Relaxed crystal structures

NaLiTe (P63/mmc), relaxed in PBE:
{"group": "P6_3/mmc", "cell": {"a": 4.712, "c": 7.854}, "sites": [["Na", "2a", 0, 0, 0], ["Li", "2c", "1/3", "2/3", 0.25], ["Te", "2d", "1/3", "2/3", 0.75]]}

TbNiAs (P63/mmc), relaxed in PBE:
{"group": "P6_3/mmc", "cell": {"a": 4.058, "c": 7.788}, "sites": [["Tb", "2a", 0, 0, 0], ["Ni", "2c", "1/3", "2/3", 0.25], ["As", "2d", "1/3", "2/3", 0.75]]}
